Relaxed structures: Fm-3m Pt(111) on P63/mcm Sc5Ge3(10-10)

14 cells of Pt(111) on 2 of Sc5Ge3(10-10), with [1-43] along [1-213]; the film is strained by +3.1% and −3.5% in the plane and +0.4% along its normal. The learned potential PET-MAD placed the film on the substrate, for up to three pairs of terminations. DFT then relaxed up to 6 Å on each side of the interface, with the rest of the substrate held and the rest of the film rigid, and the same atoms of each slab alone.

The interface (Ge24Pt84Sc40), relaxed in r2SCAN+rVV10:
148
Lattice="5.8889 7.9262 0 -5.8889 7.9262 0 0 0 40.32" pbc="T T F"
Sc -1.481 2.246 7.453
Sc 1.474 5.685 7.459
Sc -1.481 10.172 7.453
Sc 1.474 13.611 7.459
Ge 1.47 2.982 7.555
Ge -1.469 4.944 7.561
Ge 1.47 10.909 7.555
Ge -1.469 12.87 7.561
Sc -1.474 6.955 9.189
Sc 4.415 6.955 9.189
Sc -4.419 8.899 9.189
Sc 1.47 8.899 9.189
Sc -2.944 3.964 9.804
Sc 0.001 3.963 9.804
Sc 2.945 3.964 9.804
Sc 0.001 11.889 9.804
Ge -4.413 6.386 10.12
Ge 1.476 6.386 10.12
Ge -1.469 9.467 10.114
Ge 4.42 9.467 10.114
Ge 1.475 2.403 11.668
Ge -1.47 5.523 11.671
Ge 1.475 10.329 11.668
Ge -1.47 13.45 11.671
Sc -5.887 7.926 12.055
Sc -2.943 7.927 12.057
Sc 0.002 7.926 12.055
Sc 2.945 7.927 12.057
Sc -1.472 3.008 12.681
Sc 1.472 4.918 12.681
Sc -1.472 10.935 12.681
Sc 1.472 12.844 12.681
Sc 1.472 2.054 14.335
Sc -1.472 5.872 14.335
Ge -4.417 7.08 14.335
Ge 1.472 7.08 14.335
Ge -1.472 8.772 14.335
Ge 4.417 8.772 14.335
Sc 1.472 9.98 14.335
Sc -1.472 13.799 14.335
Sc -1.473 3 16.025
Sc 1.469 4.916 16.014
Sc -1.451 10.933 15.994
Sc 1.452 12.853 16.005
Sc -0.01 0.023 16.607
Sc -2.953 7.929 16.64
Sc 0.008 7.886 16.59
Sc 2.942 7.933 16.607
Ge 1.426 2.419 17.037
Ge -1.45 5.497 17.026
Ge 1.451 10.336 16.985
Ge -1.471 13.444 16.988
Ge -1.445 9.492 18.424
Ge -4.431 6.357 18.456
Ge 1.457 6.37 18.451
Ge 4.442 9.493 18.491
Sc -2.921 11.864 18.922
Sc 2.909 11.875 18.939
Sc -0.007 11.902 18.989
Sc 0.002 3.984 19.175
Sc -1.584 6.992 19.429
Sc 1.421 8.943 19.441
Sc 4.443 6.922 19.452
Sc -4.294 8.858 19.489
Pt 2.038 5.707 20.826
Pt -0.966 9.642 20.912
Pt 3.762 10.057 20.894
Pt 0.836 14.128 20.948
Pt 1.305 11.241 21.137
Pt -1.37 12.501 21.126
Pt -2.437 5.053 21.217
Pt -3.524 10.766 21.238
Pt 0.263 1.085 21.633
Pt -0.319 6.72 21.595
Pt -2.935 7.828 21.591
Pt -0.047 3.925 21.712
Pt 1.645 8.482 21.844
Pt 4.078 7.283 21.861
Pt -1.719 10.823 23.454
Pt 0.388 12.584 23.481
Pt 2.905 11.467 23.593
Pt -3.417 6.315 23.733
Pt 1.659 4.035 23.768
Pt 3.769 5.614 23.824
Pt -1.267 8.098 23.774
Pt -3.857 9.192 23.806
Pt 0.74 9.898 23.819
Pt -0.027 15.325 23.837
Pt -0.504 2.407 23.902
Pt -0.924 5.266 23.87
Pt 1.314 6.807 23.88
Pt 3.279 8.741 23.939
Pt -2.226 9.388 26.004
Pt -0.175 11.111 26.005
Pt -2.663 12.139 26.021
Pt 1.941 12.775 25.969
Pt 1.112 2.562 26.098
Pt -1.451 3.745 26.072
Pt 0.713 5.385 26.095
Pt -1.831 6.583 26.077
Pt 2.839 7.074 26.1
Pt -4.344 7.661 26.066
Pt 0.308 8.255 26.053
Pt 4.907 8.79 26.098
Pt 2.352 10.006 26.091
Pt -0.544 13.851 26.052
Pt 0.576 1.083 28.308
Pt 0.155 3.914 28.308
Pt -2.368 5.046 28.308
Pt 2.259 5.612 28.308
Pt -0.265 6.745 28.308
Pt 4.362 7.311 28.308
Pt -2.789 7.877 28.308
Pt 1.838 8.443 28.308
Pt -0.686 9.575 28.308
Pt 3.941 10.142 28.308
Pt -3.21 10.708 28.308
Pt 1.417 11.274 28.308
Pt -1.106 12.406 28.308
Pt 0.997 14.105 28.308
Pt -0.382 2.404 30.561
Pt 1.721 4.103 30.561
Pt -0.802 5.235 30.561
Pt 3.825 5.801 30.561
Pt -3.326 6.368 30.561
Pt 1.301 6.934 30.561
Pt -1.223 8.066 30.561
Pt 3.404 8.632 30.561
Pt -3.747 9.198 30.561
Pt 0.88 9.765 30.561
Pt -1.644 10.897 30.561
Pt 2.983 11.463 30.561
Pt 0.459 12.595 30.561
Pt 0.039 15.426 30.561
Pt 1.177 2.599 32.853
Pt -1.347 3.731 32.853
Pt 0.757 5.43 32.853
Pt -1.767 6.562 32.853
Pt 2.86 7.128 32.853
Pt -4.291 7.695 32.853
Pt 0.336 8.261 32.853
Pt 4.963 8.827 32.853
Pt -2.188 9.393 32.853
Pt 2.439 9.959 32.853
Pt -0.085 11.091 32.853
Pt -2.608 12.224 32.853
Pt 2.019 12.79 32.853
Pt -0.505 13.922 32.853

The strained slab of Fm-3m Pt(111) alone (Pt84), relaxed in r2SCAN+rVV10:
84
Lattice="5.8889 7.9262 0 -5.8889 7.9262 0 0 0 25.6" pbc="T T F"
Pt 0.419 1.073 7.174
Pt -0.001 3.904 7.174
Pt -2.525 5.037 7.174
Pt 2.102 5.602 7.174
Pt -0.422 6.735 7.174
Pt 4.205 7.301 7.174
Pt -2.946 7.868 7.174
Pt 1.681 8.434 7.174
Pt -0.842 9.566 7.174
Pt 3.785 10.132 7.174
Pt -3.366 10.698 7.174
Pt 1.261 11.265 7.174
Pt -1.263 12.396 7.174
Pt 0.84 14.095 7.174
Pt -0.476 2.391 9.457
Pt 1.627 4.089 9.457
Pt -0.897 5.221 9.457
Pt 3.73 5.787 9.457
Pt -3.421 6.354 9.457
Pt 1.206 6.92 9.457
Pt -1.318 8.052 9.457
Pt 3.309 8.618 9.457
Pt -3.841 9.184 9.457
Pt 0.786 9.751 9.457
Pt -1.738 10.883 9.457
Pt 2.889 11.449 9.457
Pt 0.365 12.581 9.457
Pt -0.056 15.412 9.457
Pt 1.108 2.573 11.696
Pt -1.416 3.705 11.697
Pt 0.687 5.403 11.696
Pt -1.837 6.536 11.696
Pt 2.79 7.102 11.696
Pt -4.361 7.668 11.697
Pt 0.267 8.234 11.696
Pt 4.894 8.801 11.697
Pt -2.257 9.367 11.697
Pt 2.37 9.933 11.697
Pt -0.154 11.065 11.697
Pt -2.678 12.197 11.697
Pt 1.949 12.764 11.697
Pt -0.575 13.896 11.697
Pt 0.571 1.058 13.925
Pt 0.151 3.888 13.925
Pt -2.373 5.021 13.925
Pt 2.254 5.587 13.925
Pt -0.27 6.719 13.925
Pt 4.357 7.285 13.925
Pt -2.794 7.852 13.925
Pt 1.833 8.418 13.925
Pt -0.691 9.55 13.925
Pt 3.937 10.116 13.925
Pt -3.214 10.682 13.925
Pt 1.413 11.248 13.925
Pt -1.111 12.381 13.925
Pt 0.992 14.079 13.925
Pt -0.386 2.379 16.177
Pt 1.717 4.077 16.177
Pt -0.807 5.21 16.177
Pt 3.82 5.776 16.177
Pt -3.331 6.342 16.177
Pt 1.296 6.908 16.177
Pt -1.228 8.041 16.177
Pt 3.399 8.607 16.177
Pt -3.752 9.173 16.177
Pt 0.875 9.739 16.177
Pt -1.648 10.871 16.177
Pt 2.979 11.438 16.177
Pt 0.455 12.57 16.177
Pt 0.034 15.401 16.177
Pt 1.173 2.574 18.47
Pt -1.351 3.706 18.47
Pt 0.752 5.404 18.47
Pt -1.772 6.537 18.47
Pt 2.855 7.103 18.47
Pt -4.296 7.669 18.47
Pt 0.331 8.235 18.47
Pt 4.958 8.801 18.47
Pt -2.193 9.367 18.47
Pt 2.434 9.934 18.47
Pt -0.089 11.066 18.47
Pt -2.613 12.198 18.47
Pt 2.014 12.764 18.47
Pt -0.51 13.897 18.47

The interface (Ge24Pt84Sc40), relaxed in r2SCAN+rVV10:
148
Lattice="5.8889 7.9262 0 -5.8889 7.9262 0 0 0 38.4" pbc="T T F"
Ge 1.477 2.271 6.516
Ge -1.464 5.652 6.518
Ge 1.477 10.198 6.516
Ge -1.464 13.578 6.518
Sc -0.001 0.003 6.957
Sc -2.944 7.922 6.956
Sc -0.001 7.929 6.957
Sc 2.945 7.922 6.956
Sc -1.482 3.044 7.369
Sc 1.461 4.881 7.363
Sc -1.482 10.97 7.369
Sc 1.461 12.807 7.363
Sc 1.468 2.044 9.182
Sc -1.473 5.883 9.184
Ge -4.42 7.018 9.182
Ge 1.469 7.018 9.182
Ge -1.475 8.834 9.183
Ge 4.414 8.834 9.183
Sc 1.468 9.97 9.182
Sc -1.473 13.809 9.184
Sc -1.477 3.022 10.836
Sc 1.472 4.904 10.836
Sc -1.477 10.948 10.836
Sc 1.472 12.83 10.836
Sc 0 0 11.451
Sc -2.944 7.926 11.451
Sc 0 7.926 11.451
Sc 2.944 7.926 11.451
Ge 1.472 2.405 11.862
Ge -1.472 5.522 11.862
Ge 1.472 10.331 11.862
Ge -1.472 13.448 11.862
Ge -4.417 6.368 13.328
Ge 1.472 6.368 13.328
Ge -1.472 9.485 13.328
Ge 4.417 9.485 13.328
Sc -2.944 3.963 13.739
Sc 0 3.963 13.739
Sc 2.944 3.963 13.739
Sc 0 11.889 13.739
Sc -1.47 6.961 14.344
Sc 4.428 6.953 14.34
Sc -4.418 8.893 14.339
Sc 1.457 8.9 14.338
Sc -1.467 1.974 15.98
Ge 1.46 3.047 16.012
Ge -1.467 4.88 16.015
Sc -4.402 5.961 15.987
Sc 1.465 5.959 15.984
Sc -1.487 9.888 15.989
Ge 1.482 10.975 16.031
Ge -1.482 12.802 16.03
Sc 4.477 6.858 18.036
Sc -1.474 6.954 18.006
Sc -4.425 8.9 17.992
Sc 1.395 8.984 18.03
Sc -2.87 3.937 18.286
Sc -0.003 3.962 18.269
Sc 2.867 3.989 18.278
Sc 0.001 11.886 18.287
Ge -4.444 6.226 18.498
Ge 1.49 6.335 18.524
Ge 4.415 9.511 18.515
Ge -1.459 9.633 18.504
Pt 1.519 2.107 20.296
Pt -1.494 5.798 20.3
Pt 3.19 6.482 20.4
Pt 0.583 7.583 20.443
Pt 5.333 8.248 20.433
Pt 2.744 9.291 20.394
Pt 0.286 10.303 20.391
Pt -0.227 13.433 20.418
Pt 1.095 4.761 20.537
Pt -1.114 3.126 20.555
Pt -3.965 7.153 20.628
Pt -1.89 8.671 20.628
Pt -2.133 11.542 20.602
Pt 2.15 12.188 20.619
Pt 0.54 3.303 22.826
Pt -2.027 4.421 22.842
Pt 2.7 4.959 22.832
Pt 0.119 6.075 22.808
Pt 4.734 6.725 22.794
Pt 2.229 7.779 22.773
Pt -4.926 8.453 22.817
Pt -0.278 8.894 22.843
Pt 4.32 9.503 22.836
Pt 1.801 10.584 22.798
Pt -2.383 7.216 22.869
Pt -2.805 10.089 22.852
Pt -0.647 11.777 22.858
Pt 1.344 13.545 22.898
Pt 0.013 1.802 25.098
Pt 2.13 3.484 25.102
Pt -0.414 4.61 25.103
Pt -2.937 5.75 25.123
Pt 1.703 6.301 25.081
Pt -0.819 7.423 25.115
Pt 3.787 8.014 25.094
Pt -3.35 8.583 25.101
Pt 1.281 9.123 25.085
Pt -1.229 10.265 25.108
Pt 3.37 10.834 25.101
Pt 0.87 11.971 25.108
Pt -1.651 13.116 25.101
Pt 0.416 14.844 25.111
Pt -0.952 3.125 27.347
Pt 1.151 4.824 27.347
Pt -1.373 5.956 27.347
Pt 3.254 6.522 27.347
Pt -3.897 7.089 27.347
Pt 0.73 7.655 27.347
Pt 5.357 8.221 27.347
Pt -1.794 8.787 27.347
Pt 2.833 9.353 27.347
Pt -4.317 9.919 27.347
Pt 0.31 10.486 27.347
Pt -2.214 11.618 27.347
Pt 2.413 12.184 27.347
Pt -0.111 13.316 27.347
Pt 0.614 3.314 29.599
Pt -1.91 4.447 29.599
Pt 2.717 5.013 29.599
Pt 0.193 6.145 29.599
Pt 4.82 6.711 29.599
Pt -2.331 7.278 29.599
Pt 2.296 7.844 29.599
Pt -4.855 8.41 29.599
Pt -0.228 8.976 29.599
Pt 4.399 9.542 29.599
Pt -2.752 10.108 29.599
Pt 1.875 10.675 29.599
Pt -0.648 11.807 29.599
Pt 1.455 13.505 29.599
Pt 0.069 1.811 31.892
Pt 2.173 3.509 31.892
Pt -0.351 4.641 31.892
Pt -2.875 5.774 31.892
Pt 1.752 6.34 31.892
Pt -0.772 7.472 31.892
Pt 3.855 8.038 31.892
Pt -3.296 8.604 31.892
Pt 1.331 9.171 31.892
Pt -1.192 10.303 31.892
Pt 3.435 10.869 31.892
Pt 0.911 12.002 31.892
Pt -1.613 13.134 31.892
Pt 0.49 14.832 31.892

The interface (Ge24Pt84Sc40), relaxed in r2SCAN+rVV10:
148
Lattice="5.8889 7.9262 0 -5.8889 7.9262 0 0 0 38.4" pbc="T T F"
Sc -1.474 6.857 6.572
Sc 4.415 6.857 6.572
Sc -4.418 8.998 6.571
Sc 1.471 8.998 6.571
Sc -2.944 3.964 7.101
Sc 0.004 3.963 7.104
Sc 2.945 3.964 7.101
Sc 0.004 11.889 7.104
Ge -4.415 6.387 7.242
Ge 1.474 6.387 7.242
Ge -1.467 9.465 7.237
Ge 4.421 9.465 7.237
Ge 1.476 2.418 8.948
Ge 1.475 10.344 8.948
Ge -1.47 5.509 8.95
Ge -1.47 13.435 8.95
Sc 0 0.002 9.308
Sc -2.943 7.927 9.31
Sc 0 7.928 9.308
Sc 2.945 7.927 9.31
Sc -1.474 2.99 9.954
Sc 1.472 4.936 9.954
Sc -1.474 10.916 9.954
Sc 1.471 12.863 9.954
Sc 1.472 2.054 11.598
Sc -1.472 5.872 11.598
Ge -4.417 7.08 11.598
Ge 1.472 7.08 11.598
Ge -1.472 8.772 11.598
Ge 4.417 8.772 11.598
Sc 1.472 9.98 11.598
Sc -1.472 13.799 11.598
Sc -1.472 3.008 13.252
Sc 1.472 4.918 13.252
Sc -1.472 10.935 13.252
Sc 1.472 12.844 13.252
Sc -2.952 7.945 13.854
Sc 0.006 7.9 13.897
Sc 2.935 7.935 13.917
Sc 5.866 7.913 13.873
Ge 1.439 2.404 14.277
Ge -1.507 5.53 14.289
Ge 1.46 10.302 14.304
Ge -1.51 13.466 14.3
Ge -4.425 6.369 15.657
Ge -1.464 9.46 15.698
Ge 1.489 6.368 15.778
Ge 4.43 9.486 15.78
Sc -0.014 4.021 16.15
Sc -2.95 11.839 16.144
Sc -0.014 11.895 16.088
Sc 2.914 11.877 16.125
Sc -4.433 8.852 16.744
Sc -1.439 7.009 16.804
Sc 4.338 7.017 16.955
Sc 1.5 8.804 17.022
Sc -4.433 6.067 18.322
Ge 1.688 3.035 18.364
Ge -1.593 4.929 18.434
Sc -1.545 9.781 18.418
Ge -1.32 12.592 18.43
Sc -1.416 2.092 18.508
Ge 1.279 11.221 18.46
Sc 1.319 5.767 18.582
Pt 2.995 7.677 19.158
Pt -4.869 8.481 19.294
Pt -2.321 7.318 19.36
Pt 0.304 8.162 19.376
Pt -0.695 14.372 19.993
Pt 2.962 4.54 20.333
Pt 2.021 9.906 20.374
Pt -0.481 11.162 20.431
Pt -0.344 5.839 20.53
Pt 0.647 3.056 20.552
Pt -1.934 3.767 20.576
Pt 1.597 12.877 20.558
Pt -2.829 9.619 20.672
Pt 4.663 8.975 20.796
Pt 1.791 5.86 22.406
Pt 1.451 8.563 22.631
Pt 0.575 14.352 22.575
Pt 3.921 7.385 22.719
Pt -3.198 8.02 22.725
Pt -1.095 9.74 22.715
Pt -1.461 12.621 22.669
Pt 2.28 3.112 22.814
Pt -0.292 4.202 22.817
Pt -2.805 5.309 22.768
Pt -0.707 7.047 22.798
Pt 3.548 10.281 22.839
Pt 1.043 11.367 22.783
Pt 0.289 1.274 22.856
Pt -0.766 2.613 25.045
Pt 1.322 4.35 25.02
Pt -1.225 5.472 25.041
Pt 3.437 5.964 24.965
Pt -3.749 6.591 24.998
Pt 0.944 7.103 24.972
Pt 5.544 7.667 25.004
Pt -1.622 8.287 25.039
Pt 3.032 8.775 25.021
Pt -4.125 9.432 25.049
Pt 0.507 9.912 25.007
Pt -2.007 11.113 25.02
Pt 2.594 11.649 25.032
Pt 0.087 12.787 24.973
Pt 0.797 2.806 27.263
Pt -1.727 3.938 27.263
Pt 2.9 4.504 27.263
Pt 0.376 5.636 27.263
Pt -2.147 6.769 27.263
Pt 2.479 7.335 27.263
Pt -4.671 7.901 27.263
Pt -0.044 8.467 27.263
Pt 4.583 9.033 27.263
Pt -2.568 9.599 27.263
Pt 2.059 10.166 27.263
Pt -0.465 11.298 27.263
Pt 1.638 12.996 27.263
Pt -0.886 14.129 27.263
Pt 0.26 1.296 29.515
Pt -0.161 4.127 29.515
Pt -2.685 5.259 29.515
Pt 1.942 5.825 29.515
Pt -0.581 6.958 29.515
Pt 4.045 7.524 29.515
Pt -3.105 8.09 29.515
Pt 1.522 8.656 29.515
Pt -1.002 9.788 29.515
Pt 3.625 10.355 29.515
Pt -3.526 10.921 29.515
Pt 1.101 11.487 29.515
Pt -1.423 12.619 29.515
Pt 0.68 14.318 29.515
Pt -0.705 2.623 31.808
Pt 1.398 4.322 31.808
Pt -1.126 5.454 31.808
Pt 3.501 6.02 31.808
Pt -3.649 6.586 31.808
Pt 0.977 7.152 31.808
Pt 5.605 7.718 31.808
Pt -1.546 8.285 31.808
Pt 3.081 8.851 31.808
Pt -4.07 9.417 31.808
Pt 0.557 9.983 31.808
Pt -1.967 11.115 31.808
Pt 2.66 11.682 31.808
Pt 0.136 12.814 31.808
